Crystal record: CuGa3Sb2Te2 (P-4m2)

This crystal was derived from CuGa3As2Te2 (P-4m2; itself a constructed crystal) by replacing As by Sb.

Method
Structure relaxed by r2SCAN in our DFT code. Also run on that structure: the hybrid HSE06 (VASP).

Computing times, on virtual CPUs of a shared AMD EPYC server
Method | k-points | One run
r2SCAN (our DFT code) | 6×6×2 | 46 s on 1 CPU
r2SCAN+rVV10 (our DFT code) | 6×6×2 | 29 s on 1 CPU
MVS (VASP) | 6×6×2 | not given
B1WC (VASP) | 3×3×1 | not given
HSE06 (VASP) | 3×3×1 | not given
One run is the wall time to compute the 8-atom cell from scratch, at fixed geometry with those k-points, plus any analysis of its bands, orbitals and charges, which differs between methods.

Spin-orbit coupling is left out of the properties listed below, though the crystal holds Sb and Te. For the thermal conductivity, force constants were fitted to randomly displaced supercells, with k-meshes of their own, for the phonons' Boltzmann equation with three-phonon, four-phonon and isotope scattering. The crystal is perfect, ordered and at its 0 K volume, and conduction and scattering by electrons are left out. With r2SCAN or PBEsol, half of about 90 measured crystals came within a fifth and nine in ten within a factor of 2, not counting the softest and most anharmonic, for which no value is given. Where a gap was too narrow for Born charges, long-range dipole forces are left out, which in tests changed a value by up to about 10%. A learned potential lacks long-range dipole forces, and is typically 10 to 25% from DFT.

Structure
{"space_group": "P-4m2 (No. 115)", "abc_angstrom": [4.308, 4.308, 12.118], "angles": [90, 90, 90], "sites": [["Cu", "1a", 0, 0, 0], ["Ga", "1d", 0, 0, 0.5], ["Ga", "2f", 0.5, 0.5, 0.247], ["Sb", "2g", 0, 0.5, 0.3729], ["Te", "2g", 0.5, 0, 0.1157]]}

Properties
Band gap (eV): r2SCAN gives 0.16, HSE06 gives 0.69
Formation energy (eV/atom): r2SCAN gives −0.279
Volume per atom (Å³): r2SCAN gives 28.11
Mean lattice thermal conductivity at 300 K (W/(m K)): r2SCAN gives 15.7

The r2SCAN gap is so narrow that the bands may be crossed or inverted.

Stability
At 0 K, r2SCAN finds no imaginary vibration at the zone centre.